Relaxed structures: amorphous SiO2/HfO2 with an oxide layer of 50% Be and 50% Sr

Each slab has the added oxide between SiO2 below and HfO2 above. Learned potentials melted, quenched and relaxed it. DFT then relaxed only its middle, for up to 12 steps.

A slab (Be4Hf24O104Si24Sr4), relaxed in r2SCAN:
160
Lattice="10.5 0 0 0 10.5 0 0 0 28" pbc="T T F"
O 3.771 7.743 5.124
O 9.585 5.311 5.227
O 9.933 0.17 5.402
O 9.465 2.635 5.35
O 1.26 6.575 5.401
O 5.697 9.625 5.404
O 1.648 9.165 5.502
O 7.476 1.032 5.765
Si 2.315 7.725 5.82
O 9.752 8.157 5.78
O 6.062 6.858 5.895
Si 5.131 8.196 5.911
Si 10.224 6.617 5.965
Si 9.016 1.282 6.118
O 4.958 1.707 6.101
Si 0.182 9.459 6.118
Si 6.038 0.501 6.227
Si 9.757 3.975 6.156
O 5.662 4.224 6.469
O 0.708 3.971 6.873
Si 4.71 3.021 7.039
O 3.136 3.356 7.067
Si 5.891 5.716 7.069
O 8.655 4.036 7.344
O 2.402 7.455 7.43
O 9.818 6.382 7.537
O 4.741 8.423 7.482
O 9.345 1.273 7.739
O 0.458 9.829 7.694
O 6.136 0.165 7.787
Si 1.774 3.389 7.938
O 4.539 5.926 7.961
O 7.151 5.95 8.058
Si 8.667 5.42 8.178
Si 3.788 7.325 8.237
O 1.317 1.88 8.369
Si 0.189 0.711 8.527
O 5.104 2.772 8.584
O 1.902 4.302 9.241
Si 6.669 0.3 9.275
O 7.822 9.694 9.565
O 8.963 5.085 9.715
O 7.197 1.782 9.834
O 3.483 7.604 9.81
O 0.057 0.453 10.086
O 5.236 0.503 10.06
Si 5.541 2.168 10.054
O 0.638 6.171 10.64
O 8.663 7.438 10.6
Si 1.388 4.695 10.719
Si 9.518 6.079 10.862
Si 8.261 8.939 10.923
O 1.733 9.187 11.119
Si 3.063 8.233 11.257
O 0.376 3.671 11.412
Si 0.482 10.147 11.41
O 5.188 2.781 11.452
O 2.738 4.732 11.641
O 4.312 9.116 11.796
O 9.533 9.484 11.802
O 7.048 9.264 11.933
O 9.21 5.557 12.346
O 2.754 7.171 12.432
Be 9.878 4.129 12.492
O 0.738 0.696 12.606
Si 5.637 8.727 12.65
Sr 7.853 1.531 12.68
O 5.875 7.155 12.749
Sr 3.265 2.453 12.96
Si 2.831 5.655 13.016
O 9.334 3.218 13.546
O 4.218 5.266 13.739
O 1.574 5.168 13.908
Be 5.388 6.255 13.888
O 5.707 9.485 14.039
Sr 8.318 7.223 14.067
Si 0.54 0.655 14.263
O 0.258 7.422 14.505
O 1.361 1.97 14.726
Be 0.502 5.909 14.686
O 1.306 9.806 14.667
O 9.526 0.874 14.796
O 6.829 1.619 14.791
O 3.962 1.265 14.93
O 6.341 6.246 15.088
Hf 10.129 3.217 15.411
Si 1.253 8.358 15.381
O 9.828 5.235 15.466
Hf 5.562 0.176 15.646
O 2.689 7.679 15.637
Sr 6.247 3.837 15.651
Be 8.087 1.246 15.799
O 8.528 2.761 16.526
O 7.46 0.087 16.619
Hf 2.845 1.815 16.604
O 4.133 3.399 16.664
O 8.213 7.963 16.693
O 5.261 8.774 16.738
O 1.14 3.21 16.802
O 0.508 8.466 16.832
Hf 6.406 7.034 17.014
O 1.149 5.953 17.226
O 4.488 0.695 17.363
O 7.71 5.461 17.42
Hf 9.696 6.642 17.39
O 1.879 0.331 17.53
O 4.785 5.874 17.46
Hf 2.95 6.801 17.481
Hf 8.028 9.547 18.363
O 9.66 0.085 18.547
Hf 8.292 3.77 18.488
Hf 4.406 4.049 18.518
Hf 0.803 9.595 18.528
Hf 1.094 4.19 18.554
Hf 4.858 9.633 18.575
O 6.328 3.253 18.761
O 9.799 5.204 18.752
O 2.908 8.291 18.797
O 2.838 2.741 18.889
O 2.821 5.319 18.915
O 6.379 7.95 18.903
O 9.947 2.775 19.019
O 9.761 7.96 18.952
O 6.467 0.047 19.069
O 1.098 3.921 20.608
O 4.604 3.92 20.602
O 8.102 3.921 20.605
O 1.103 9.171 20.618
O 4.605 9.172 20.618
O 8.107 9.175 20.619
O 1.103 1.394 20.805
O 4.603 1.392 20.805
O 8.103 1.393 20.812
O 1.104 6.645 20.806
O 4.604 6.646 20.801
O 8.104 6.648 20.806
Hf 2.853 2.51 21.088
Hf 6.353 2.508 21.09
Hf 9.852 2.511 21.094
Hf 2.854 7.763 21.099
Hf 6.354 7.763 21.098
Hf 9.854 7.764 21.1
Hf 1.103 5.174 22.192
Hf 4.603 5.173 22.186
Hf 8.101 5.172 22.19
Hf 1.103 10.428 22.201
Hf 4.602 10.427 22.201
Hf 8.103 10.425 22.205
O 2.853 1.077 22.622
O 6.35 1.074 22.626
O 9.854 1.076 22.626
O 2.854 3.881 22.557
O 6.352 3.879 22.559
O 9.849 3.881 22.565
O 2.855 6.321 22.62
O 6.351 6.32 22.619
O 9.853 6.321 22.62
O 2.853 9.133 22.572
O 6.354 9.131 22.574
O 9.856 9.133 22.575

A slab (Be4Hf24O104Si24Sr4), relaxed in r2SCAN:
160
Lattice="10.5 0 0 0 10.5 0 0 0 28" pbc="T T F"
O 0.125 0.099 5.045
O 0.422 7.996 5.102
O 8.546 9.056 5.348
O 2.744 9.601 5.251
O 8.246 1.367 5.469
Si 1.164 9.407 5.51
O 8.871 6.288 5.612
O 7.656 3.997 5.653
Si 9.131 0.048 5.751
Si 9.46 7.758 5.832
O 4.395 0.877 6.201
O 6.388 6.367 6.188
O 4.925 8.612 6.266
Si 7.702 5.45 6.388
Si 3.871 9.848 6.436
Si 7.792 2.586 6.459
O 3.899 6.18 6.909
Si 5.206 7.167 6.949
O 3.931 3.467 7.013
O 6.352 2.299 7.112
O 1.158 9.436 7.122
Si 4.771 2.083 7.244
O 9.299 10.493 7.381
O 9.624 7.905 7.468
O 8.867 2.793 7.67
Si 3.706 4.853 7.844
Si 10.282 9.322 7.928
O 7.91 5.144 7.993
O 3.472 9.816 8.024
O 2.251 5.004 8.543
O 5.641 7.363 8.514
O 4.45 1.598 8.758
Si 8.786 3.986 8.781
O 4.816 4.896 9.031
O 10.258 4.568 9.076
Si 4.052 0.107 9.293
O 0.108 9.437 9.511
Si 1.033 5.436 9.551
Si 5.257 6.322 9.709
O 0.491 6.965 9.756
O 5.311 9.969 10.039
O 8.254 3.269 10.14
O 2.869 0.273 10.341
O 6.493 5.891 10.641
O 4.04 6.92 10.565
Si 0.55 8.344 10.636
O 1.72 2.52 10.867
O 1.557 5.066 11.03
O 1.973 8.292 11.352
O 6.75 8.377 11.449
O 9.277 1.107 11.492
Si 2.332 1.176 11.539
Si 8.849 2.7 11.578
Si 5.651 9.561 11.613
Sr 5.54 2.537 11.667
Si 1.222 3.731 11.844
Si 7.093 6.843 11.812
O 8.668 6.678 11.929
Si 3.369 7.623 11.889
O 10.068 8.947 11.955
O 10.121 3.575 12.06
O 1.188 0.359 12.282
O 4.312 8.892 12.289
Si 10.126 0.09 12.431
O 6.074 0.327 12.439
O 7.698 2.951 12.613
O 3.404 1.605 12.655
O 3.214 6.623 13.099
O 6.33 6.39 13.201
O 1.868 3.628 13.297
O 0.634 6.261 13.541
Hf 9.624 7.328 13.572
Be 2.732 2.464 13.826
O 9.831 0.342 13.992
O 5.614 2.809 14
Be 2.092 6.166 14.047
Be 7.135 2.744 14.073
O 8.536 5.934 14.599
Si 7.065 6.707 14.634
O 7.538 8.251 14.687
Sr 4.879 0.601 14.783
Sr 10.173 4.026 14.969
Sr 4.558 4.635 15.078
O 8.055 2.54 15.241
O 9.899 8.633 15.184
O 2.948 2.223 15.258
O 2.36 5.624 15.4
Si 10.269 10.21 15.47
O 6.235 6.255 15.895
Be 8.522 8.313 15.923
O 1.306 10.273 15.898
O 9.309 0.261 16.662
O 6.191 0.78 16.794
O 1.117 3.882 17.032
O 6.358 3.901 17.085
O 8.602 7.364 17.104
O 3.596 7.515 17.104
O 3.513 0.349 17.169
Hf 7.482 2.228 17.159
O 3.658 3.998 17.205
O 8.956 4.104 17.156
O 1.022 7.44 17.178
Hf 2.491 2.272 17.255
Hf 2.209 5.738 17.405
Hf 2.3 9.103 17.408
Hf 7.56 5.59 17.476
O 0.804 1.863 18.415
O 5.949 9.113 18.512
Hf 5.06 0.402 18.553
Hf 10.276 3.801 18.622
Hf 10.043 7.465 18.641
Hf 9.919 0.321 18.699
Hf 4.982 3.904 18.708
O 6.012 5.823 18.716
Hf 4.833 7.528 18.71
O 0.79 9.362 18.686
O 0.686 5.618 18.828
O 8.767 2.111 18.936
O 6.083 2.175 18.899
O 3.532 2.242 19.048
O 3.469 5.714 19.112
O 8.706 5.757 19.146
O 3.438 9.139 19.14
O 8.825 9.162 19.163
O 4.651 0.432 20.759
O 9.903 0.434 20.77
O 4.651 3.939 20.764
O 9.902 3.936 20.771
O 4.65 7.432 20.761
O 9.903 7.431 20.77
O 2.124 0.432 20.956
O 7.375 0.433 20.96
O 2.121 3.936 20.951
O 7.376 3.934 20.961
O 2.12 7.43 20.957
O 7.375 7.434 20.963
Hf 3.24 2.185 21.238
Hf 3.241 5.683 21.243
Hf 3.239 9.181 21.24
Hf 8.493 2.183 21.251
Hf 8.493 5.685 21.254
Hf 8.491 9.184 21.253
Hf 5.901 0.432 22.345
Hf 5.905 3.934 22.348
Hf 5.9 7.433 22.349
Hf 0.658 0.432 22.351
Hf 0.659 3.933 22.352
Hf 0.656 7.431 22.355
O 4.608 2.184 22.713
O 9.862 2.183 22.725
O 4.606 5.692 22.722
O 9.86 5.689 22.731
O 4.607 9.185 22.713
O 9.864 9.185 22.724
O 1.805 2.186 22.768
O 7.049 2.183 22.772
O 1.805 5.678 22.775
O 7.048 5.682 22.776
O 1.806 9.18 22.774
O 7.049 9.184 22.776

A slab (Be4Hf24O104Si24Sr4), relaxed in r2SCAN:
160
Lattice="10.5 0 0 0 10.5 0 0 0 28" pbc="T T F"
O 7.008 1.477 5.051
O 7.602 4.289 5.084
O 7.91 9.407 5.137
O 3.692 1.853 5.252
O 8.846 6.849 5.31
O 3.615 4.779 5.352
O 2.352 7.379 5.427
O 5.194 10.15 5.455
O 0.074 8.82 5.66
Si 6.789 10.482 5.696
Si 7.038 2.917 5.821
O 2.514 9.981 5.753
Si 9.007 8.393 5.862
Si 3.836 0.393 6.005
Si 3.943 3.288 6.006
Si 7.943 5.652 5.957
Si 1.629 8.667 6.148
Si 2.973 6.073 6.174
O 6.534 6.389 6.269
O 5.534 3.272 6.362
O 1.665 5.462 6.926
O 8.116 2.613 6.987
O 2.869 3.189 7.236
O 4.109 6.675 7.18
O 8.678 5.124 7.321
O 6.96 10.434 7.316
O 0.127 3.354 7.539
O 8.649 8.45 7.461
O 3.984 0.674 7.611
Si 5.672 6.67 7.6
Si 1.584 4.051 7.704
Si 9.042 3.619 7.835
O 1.655 8.47 7.774
Si 7.398 9.168 8.237
O 6.181 8.06 8.296
O 5.913 5.393 8.568
Si 4.333 1.514 9.039
O 5.482 2.809 9.037
O 8.168 3.608 9.226
O 1.569 4.353 9.298
Si 6.554 4.005 9.371
Si 1.889 8.333 9.404
O 7.787 9.776 9.626
O 3.045 2.141 9.71
Be 0.919 5.68 9.842
O 3.354 8.951 9.798
O 1.929 6.798 9.861
O 4.974 0.444 10.068
O 0.581 9.105 10.115
O 10.019 5.649 10.4
Sr 0.968 2.038 10.764
Sr 3.588 4.436 10.8
O 7.997 7.403 10.797
Si 4.424 9.63 10.856
O 6.529 4.226 10.997
Si 7.508 8.954 10.997
O 5.895 8.915 11.165
Si 9.263 6.58 11.433
Si 10.357 9.218 11.619
O 8.754 9.646 11.833
O 2.155 3.322 12.206
O 10.265 7.659 12.161
O 3.577 9.718 12.238
O 0.735 10.402 12.286
Si 7.066 4.656 12.507
O 8.473 5.639 12.573
O 5.798 5.649 12.822
Be 2.633 3.089 13.577
O 5.246 0.302 13.661
O 7.421 3.631 13.651
O 5.639 8.201 13.651
Be 4.625 9.37 13.677
Hf 2.222 10.449 13.776
Si 5.907 6.732 14.039
O 2.597 6.855 14.055
Be 8.762 5.87 14.295
O 2.708 1.767 14.403
O 3.305 4.184 14.497
O 7.769 0.857 14.565
O 10.117 5.688 14.846
O 7.335 6.437 14.819
O 3.372 9.253 14.789
Si 6.176 0.644 14.884
O 0.767 9.537 14.888
Si 3.26 5.735 14.976
O 4.872 6.18 15.235
O 9.922 2.946 15.397
O 5.785 2.127 15.534
Hf 7.992 2.683 15.528
Hf 1.736 7.97 15.666
Sr 8.839 9.568 16.007
O 6.09 9.98 16.031
Hf 3.799 2.664 16.132
Hf 0.562 4.383 16.063
O 2.271 5.86 16.271
O 7.703 4.376 16.817
O 1.984 3.127 16.859
Hf 6.382 6.175 16.889
O 0.04 7.612 16.971
O 3.758 0.959 17.149
O 8.278 1.343 17.127
O 4.768 4.275 17.076
O 2.757 8.62 17.229
O 7.739 7.632 17.253
Hf 4.67 9.696 17.468
O 5.142 7.628 17.743
O 10.228 4.986 17.778
Si 10.444 6.596 18.249
O 6.367 10 18.733
Hf 8.322 4.347 18.797
O 6.674 5.659 18.841
Sr 1.996 1.5 18.852
Hf 7.7 1.13 18.976
O 6.714 2.936 19.006
Hf 5.036 4.204 19.027
O 1.301 6.787 19.047
Hf 3.092 7.609 18.995
Hf 7.414 8.267 19.093
O 9.15 6.474 19.319
O 8.828 9.647 19.328
O 9.223 2.605 19.449
O 3.809 9.489 19.417
O 3.936 2.7 19.509
O 4.061 5.967 19.524
O 2.651 0.903 21.12
O 7.9 0.886 21.119
O 2.651 4.397 21.113
O 7.9 4.387 21.114
O 2.65 7.905 21.117
O 7.9 7.889 21.118
O 5.18 0.894 21.313
O 10.43 0.896 21.315
O 5.179 4.394 21.309
O 10.43 4.394 21.315
O 5.179 7.897 21.311
O 10.428 7.899 21.317
Hf 4.064 2.644 21.599
Hf 9.316 2.643 21.601
Hf 4.068 6.146 21.595
Hf 9.318 6.143 21.6
Hf 4.063 9.646 21.602
Hf 9.313 9.646 21.604
Hf 1.4 0.899 22.707
Hf 6.649 0.889 22.704
Hf 1.405 4.396 22.702
Hf 6.652 4.389 22.699
Hf 1.402 7.899 22.704
Hf 6.651 7.889 22.702
O 0.255 2.648 23.131
O 5.503 2.642 23.126
O 7.945 2.638 23.072
O 2.698 2.652 23.075
O 0.26 6.148 23.126
O 2.701 6.149 23.068
O 5.507 6.143 23.123
O 7.949 6.133 23.072
O 5.502 9.642 23.13
O 7.944 9.634 23.078
O 0.253 9.651 23.133
O 2.696 9.65 23.077

A slab (Be4Hf24O104Si24Sr4), relaxed in r2SCAN:
160
Lattice="10.5 0 0 0 10.5 0 0 0 28" pbc="T T F"
O 0.666 5.363 5.024
O 9.705 2.914 5.106
O 2.442 7.147 5.393
O 10.183 0.298 5.533
O 4.953 0.424 5.464
O 7.594 1.298 5.544
O 0.193 8.203 5.63
O 2.316 9.972 5.63
Si 10.303 4.247 5.839
Si 0.956 6.766 5.847
Si 9.18 1.547 5.882
O 4.221 5.457 5.872
O 5.508 2.968 6
Si 6.073 1.426 6.146
O 6.653 5.391 6.137
O 4.506 8.368 6.092
Si 0.749 9.684 6.096
Si 3.874 9.891 6.167
O 9.153 5.271 6.298
Si 3.725 6.947 6.329
Si 5.353 4.503 6.517
Si 7.882 5.614 7.143
O 0.578 3.699 7.161
O 0.909 6.389 7.446
O 9.308 1.839 7.481
O 6.154 0.969 7.712
O 0.769 9.697 7.729
O 3.804 10.355 7.731
O 7.91 7.113 7.793
O 3.369 6.848 7.926
O 5.13 4.514 8.138
Si 10.492 2.656 8.256
O 7.689 4.542 8.364
O 1.204 1.643 8.634
Si 2.011 6.292 8.632
Si 4.909 0.551 8.681
Si 0.946 0.067 9.125
Si 6.255 4.735 9.219
Si 7.585 7.198 9.389
O 4.152 1.735 9.52
O 10.014 3.424 9.572
O 6.2 6.339 9.572
O 7.167 8.706 9.588
O 5.786 0.079 9.99
O 2.095 9.804 9.983
O 10.179 0.035 10.145
O 2.023 5.957 10.112
O 4.361 8.581 10.24
O 5.628 4.026 10.465
O 8.597 6.598 10.477
Si 5.94 9.075 10.585
O 7.881 2.875 11.034
Si 9.46 3.272 11.087
Si 3.209 9.423 11.093
Si 4.337 1.737 11.172
Be 7.168 1.508 11.399
Sr 4.561 6.278 11.532
Be 6.603 3.713 11.602
O 3.788 0.281 11.729
O 8.057 0.332 11.694
Si 9.688 0.432 11.682
O 3.282 2.812 11.743
O 10.173 2.031 11.846
O 5.79 2.007 11.887
O 9.595 4.67 11.88
Si 8.426 5.875 11.984
O 6.166 8.486 12.023
O 7.014 5.121 12.192
O 2.847 8.433 12.314
O 10.181 10.234 13.017
O 8.841 6.86 13.142
Si 3.105 3.28 13.288
O 4.116 4.599 13.359
O 1.603 3.632 13.605
Sr 7.884 9.016 13.565
Si 2.835 8.065 13.935
Sr 0.22 5.523 14.12
O 4.18 7.045 14.052
O 3.614 2.153 14.347
O 1.507 7.4 14.352
Sr 0.433 1.741 14.492
Si 4.322 5.539 14.694
O 3.147 9.366 14.902
O 9.655 3.643 15.24
O 5.965 9.653 15.188
Be 4.504 10.038 15.24
O 5.692 5.161 15.43
Be 4.044 1.952 15.738
O 3.127 5.238 15.71
O 4.104 0.563 16.443
O 0.8 0.143 16.799
O 8.088 0.104 16.912
O 1.044 2.757 16.942
O 4.35 3.016 16.88
O 8.022 8.093 16.939
O 7.747 2.787 16.986
O 0.754 5.324 16.966
O 7.965 5.324 16.979
Hf 9.581 4.056 17.089
Hf 6.288 4.191 17.079
O 0.869 8.157 17.061
O 4.41 8.399 17.088
Hf 2.532 9.416 17.121
Hf 6.397 9.361 17.089
Hf 2.445 4.205 17.231
Hf 9.699 9.427 17.415
O 6.045 0.392 18.43
O 5.891 5.679 18.375
Hf 0.911 1.488 18.489
Hf 7.886 1.493 18.472
Hf 4.389 1.606 18.483
O 2.781 5.709 18.526
Hf 0.846 6.722 18.487
Hf 7.918 6.713 18.47
O 2.691 0.362 18.576
Hf 4.383 7.036 18.563
O 9.696 0.332 18.838
O 9.625 5.666 18.807
O 9.648 2.832 18.857
O 6.075 2.919 18.928
O 2.612 8.219 18.932
O 6.215 8.154 18.94
O 2.669 2.916 18.954
O 9.62 8.149 18.975
O 0.886 1.768 20.615
O 4.389 1.766 20.61
O 7.888 1.77 20.61
O 0.895 7.019 20.597
O 4.389 7.017 20.608
O 7.888 7.019 20.601
O 0.894 4.293 20.799
O 4.392 4.293 20.8
O 7.892 4.297 20.798
O 0.892 9.548 20.794
O 4.393 9.544 20.806
O 7.89 9.547 20.801
Hf 2.642 3.178 21.094
Hf 6.142 3.179 21.089
Hf 9.64 3.181 21.094
Hf 2.641 8.43 21.086
Hf 6.142 8.431 21.091
Hf 9.641 8.434 21.08
Hf 0.891 0.513 22.195
Hf 4.392 0.516 22.195
Hf 7.892 0.518 22.194
Hf 0.894 5.77 22.183
Hf 4.393 5.764 22.19
Hf 7.893 5.769 22.186
O 2.641 1.81 22.57
O 6.139 1.81 22.564
O 9.635 1.814 22.572
O 2.644 4.62 22.615
O 6.143 4.618 22.614
O 9.643 4.625 22.613
O 2.636 7.062 22.561
O 6.145 7.059 22.563
O 9.643 7.065 22.55
O 2.638 9.868 22.614
O 6.144 9.868 22.622
O 9.644 9.87 22.611

A slab (Be4Hf24O104Si24Sr4), relaxed in r2SCAN:
160
Lattice="10.5 0 0 0 10.5 0 0 0 29" pbc="T T F"
O 9.567 7.525 5.426
O 6.724 8.22 5.404
O 1.742 6.793 5.882
O 4.538 7.1 5.925
Si 8.147 7.855 6.194
Si 5.357 8.448 6.343
Si 0.199 6.823 6.404
O 7.968 3.675 6.574
O 10.166 5.298 6.654
Si 3.17 6.574 6.654
O 4.016 9.436 6.685
O 6.979 1.038 6.867
O 5.403 3.307 6.854
O 3.407 5.007 6.905
O 7.877 6.436 7.038
O 8.493 9.266 6.976
Si 6.842 2.643 7.202
Si 8.683 5.002 7.26
O 6.141 8.973 7.7
Si 7.304 10.127 7.687
Si 4.506 4.257 7.821
O 0.11 7.643 7.806
O 3.148 7.397 8.058
Si 3.329 9.028 8.133
O 1.824 9.548 8.383
O 5.345 5.358 8.734
O 6.963 2.756 8.812
O 3.683 3.305 8.832
O 8.854 4.557 8.833
Si 0.592 8.653 8.97
O 7.638 0.006 9.214
O 4.172 9.455 9.449
O 9.391 1.949 9.46
O 10.077 9.801 9.453
Si 8.319 3.185 9.613
Si 9.056 0.42 9.925
O 1.073 7.644 10.094
O 1.945 5.095 10.177
Si 3.127 3.914 10.286
Si 5.489 5.717 10.304
O 7.015 5.616 10.702
O 4.776 7.142 10.711
Si 0.944 6.218 10.848
Be 8.354 6.38 10.809
Si 4.468 8.738 10.876
O 4.422 4.666 11.017
O 9.874 5.854 11.063
O 8.101 7.862 11.122
O 8.001 3.115 11.202
O 2.659 2.735 11.276
O 9.108 0.409 11.554
O 5.825 9.302 11.617
O 3.108 8.917 11.755
Si 7.103 8.453 12.2
O 1.513 6.837 12.302
O 0.444 9.239 12.559
Si 1.868 8.42 12.714
Si 7.915 2.899 12.796
Si 2.34 3.057 12.88
O 1.434 4.375 12.907
Si 9.598 10.083 12.867
O 7.303 4.341 13.3
Sr 3.65 5.787 13.345
O 8.204 9.26 13.251
O 9.456 2.987 13.43
O 6.574 7.515 13.424
O 7.104 1.711 13.498
O 1.43 1.826 13.522
Sr 10.046 5.497 13.526
O 3.65 3.33 13.741
O 9.818 0.533 14.165
Si -0.001 2.006 14.249
O 2.428 8.3 14.186
Si 6.878 4.691 14.811
O 5.416 5.317 15.014
O 4.528 0.956 15.124
Hf 7.619 8.078 15.077
O 7.953 5.883 15.238
Hf 6.347 1.221 15.35
O 2.58 5.503 15.465
O 9.598 8.347 15.483
O 0.171 2.579 15.765
O 6.995 3.379 15.78
Sr 3.286 9.572 15.899
O 6.923 9.822 15.858
O 10.346 5.457 16.03
Sr 3.623 3.238 16.133
Si 1.4 5.803 16.434
Be 5.453 6.057 16.365
Be 8.854 5.917 16.537
O 5.965 7.5 16.45
O 1.392 7.211 17.247
O 5.767 1.821 17.325
O 8.462 7.28 17.395
Hf 10.252 8.648 17.38
Hf 10.234 3.487 17.507
O 1.285 10.011 17.527
O 5.328 5.016 17.561
O 1.53 4.726 17.713
O 8.54 4.821 17.696
O 8.585 2.288 17.879
Hf 6.79 8.811 17.913
O 8.61 9.837 17.878
Hf 6.878 3.446 18.046
O 4.879 9.603 18.008
O 3.302 1.75 18.55
O 0.512 2.288 18.785
Be 3.844 8.885 18.942
O 3.511 7.413 18.987
Hf 1.596 0.704 19.142
Hf 5.018 0.952 19.126
O 10.286 7.454 19.183
Hf 8.503 0.805 19.282
Hf 4.977 6.022 19.314
Hf 1.527 6.146 19.265
Hf 8.579 6.238 19.269
O 6.652 7.344 19.276
O 6.67 2.156 19.59
O 6.813 10.113 19.648
O 6.825 4.831 19.712
O 10.284 4.961 19.699
O 3.264 4.995 19.778
O 3.276 10.007 19.805
O 10.259 10.346 19.798
O 1.526 0.825 21.389
O 5.038 0.826 21.386
O 8.531 0.831 21.386
O 1.534 6.074 21.381
O 5.029 6.076 21.383
O 8.53 6.079 21.38
O 1.532 3.545 21.577
O 5.031 3.547 21.573
O 8.531 3.552 21.581
O 1.529 8.797 21.578
O 5.03 8.798 21.582
O 8.53 8.802 21.577
Hf 3.281 4.663 21.864
Hf 6.78 4.665 21.863
Hf 10.282 4.663 21.863
Hf 3.28 9.911 21.869
Hf 6.78 9.917 21.87
Hf 10.28 9.917 21.87
Hf 1.53 2.078 22.971
Hf 5.031 2.079 22.968
Hf 8.53 2.079 22.972
Hf 1.529 7.324 22.967
Hf 5.029 7.326 22.97
Hf 8.529 7.329 22.965
O 3.283 0.782 23.338
O 6.784 0.784 23.346
O 10.278 0.783 23.346
O 3.28 6.03 23.339
O 6.779 6.033 23.338
O 10.282 6.033 23.335
O 3.281 3.224 23.394
O 6.778 3.227 23.392
O 10.281 3.226 23.395
O 3.277 8.473 23.397
O 6.78 8.475 23.395
O 10.278 8.474 23.394

A slab (Be4Hf24O104Si24Sr4), relaxed in r2SCAN:
160
Lattice="10.5 0 0 0 10.5 0 0 0 29" pbc="T T F"
O 8.241 4.316 5.494
O 5.349 4.508 5.626
O 0.232 5.026 5.613
O 10.277 2.437 6.015
O 2.716 5.594 6.027
O 0.695 7.567 6.083
Si 9.689 3.949 6.199
Si 6.854 4.629 6.308
O 0.072 10.287 6.262
Si 1.188 6.043 6.431
O 2.595 9.152 6.442
O 8.18 1.117 6.455
Si 3.985 4.705 6.552
O 5.634 1.477 6.675
Si 9.772 1.103 6.814
O 3.477 3.138 6.79
O 6.851 6.189 6.818
Si 0.996 9.025 6.75
O 5.046 8.304 7.255
Si 7.044 1.832 7.37
Si 4.295 1.884 7.487
O 6.988 3.467 7.46
Si 3.743 9.258 7.591
O 3.729 0.395 7.805
O 9.613 4.097 7.826
O 4.532 5.652 7.802
Si 5.669 6.847 7.758
O 0.929 5.877 8.041
O 0.747 9.041 8.361
O 9.845 1.242 8.465
O 7.288 1.22 8.866
O 4.702 2.615 8.872
Si 10.188 5.199 8.865
O 3.22 8.6 8.985
O 8.946 6.193 9.149
O 6.398 7.083 9.183
Si 8.703 1.13 9.637
Si 1.721 8.693 9.619
Si 7.527 6.184 9.924
O 7.18 4.612 10.061
O 1.253 7.307 10.251
O 0.26 4.884 10.376
O 8.8 2.495 10.549
Si 4.744 2.818 10.465
O 8.768 10.349 10.625
O 4.067 4.252 10.844
O 1.662 9.802 10.774
O 3.846 1.629 11.109
Si 7.591 3.478 11.143
O 6.186 2.654 11.237
Si 0.796 6.179 11.286
O 7.595 6.751 11.415
O 2.129 5.745 12.065
Si 3.342 4.691 12.249
O 10.101 6.848 12.167
Si 8.798 10.15 12.292
Si 1.458 9.873 12.398
O 8.214 4.005 12.511
Si 3.245 1.787 12.598
Si 8.576 7.146 12.615
O 10.374 10.095 12.647
O 1.88 0.934 12.742
Sr 10.28 2.38 12.729
O 2.561 3.298 12.729
O 8.251 8.713 12.846
O 8.187 0.927 12.985
O 4.445 5.162 13.304
O 2.199 8.829 13.289
O 4.205 1.564 13.817
Be 8.896 4.576 13.846
O 10.489 4.817 13.793
O 8.139 6.286 13.987
Sr 6.493 2.01 14.397
Be 4.089 4.816 14.753
O 8.729 3.266 14.88
O 2.531 5.052 14.99
Be 7.083 6.768 14.958
Si 0.916 5.273 15.058
Sr 2.933 7.982 15.297
O 6.121 7.699 15.544
O 0.103 1.297 15.612
Sr 2.777 2.444 15.597
O 5.943 0.085 15.75
O 4.96 3.946 15.669
O 0.656 6.763 15.654
Si 9.82 2.678 15.896
O 0.491 3.9 16.013
Be 6.425 9.185 15.975
O 1.676 9.171 17.247
O 6.734 2.245 17.438
O 6.871 5.671 17.408
O 4.181 1.997 17.502
O 9.385 2.563 17.459
O 4.337 5.841 17.539
O 4.374 9.024 17.473
O 6.94 9.105 17.473
O 9.671 9.125 17.532
Hf 5.591 4.009 17.637
Hf 0.461 0.287 17.727
Hf 5.664 0.488 17.738
O 1.474 2.199 17.73
O 1.649 5.596 17.708
O 9.643 5.657 17.701
Hf 0.407 7.356 17.767
Hf 5.707 7.374 17.88
Hf 0.49 4.021 18.183
Hf 3.063 9.144 19.023
Hf 8.317 9.174 19.047
Hf 2.989 2.103 19.138
Hf 8.124 2.236 19.077
Hf 3.072 5.692 19.116
Hf 8.218 5.672 19.085
O 1.868 0.297 19.223
O 7.138 0.436 19.211
O 1.889 7.489 19.215
O 7.086 3.958 19.26
O 7.139 7.422 19.323
O 9.68 0.495 19.361
O 4.425 3.913 19.381
O 4.408 0.379 19.507
O 9.675 7.463 19.511
O 1.942 3.91 19.552
O 9.597 3.887 19.623
O 4.442 7.428 19.555
O 3.281 2.177 21.199
O 8.53 2.171 21.199
O 3.28 5.672 21.198
O 8.529 5.675 21.198
O 3.279 9.171 21.197
O 8.529 9.173 21.2
O 0.56 2.172 21.395
O 5.809 2.172 21.397
O 0.558 5.668 21.395
O 5.808 5.674 21.394
O 0.556 9.171 21.395
O 5.809 9.173 21.395
Hf 4.697 0.422 21.68
Hf 9.945 0.422 21.681
Hf 4.695 3.923 21.682
Hf 9.945 3.92 21.682
Hf 4.695 7.423 21.681
Hf 9.944 7.419 21.681
Hf 2.033 2.171 22.785
Hf 7.282 2.172 22.786
Hf 2.032 5.669 22.785
Hf 7.281 5.672 22.784
Hf 2.031 9.17 22.782
Hf 7.283 9.172 22.786
O 0.887 0.422 23.208
O 3.329 0.423 23.15
O 6.137 0.422 23.21
O 8.579 0.425 23.157
O 0.885 3.92 23.212
O 3.328 3.925 23.157
O 6.135 3.924 23.209
O 8.576 3.923 23.154
O 0.888 7.42 23.205
O 3.329 7.422 23.156
O 6.138 7.425 23.208
O 8.58 7.422 23.157
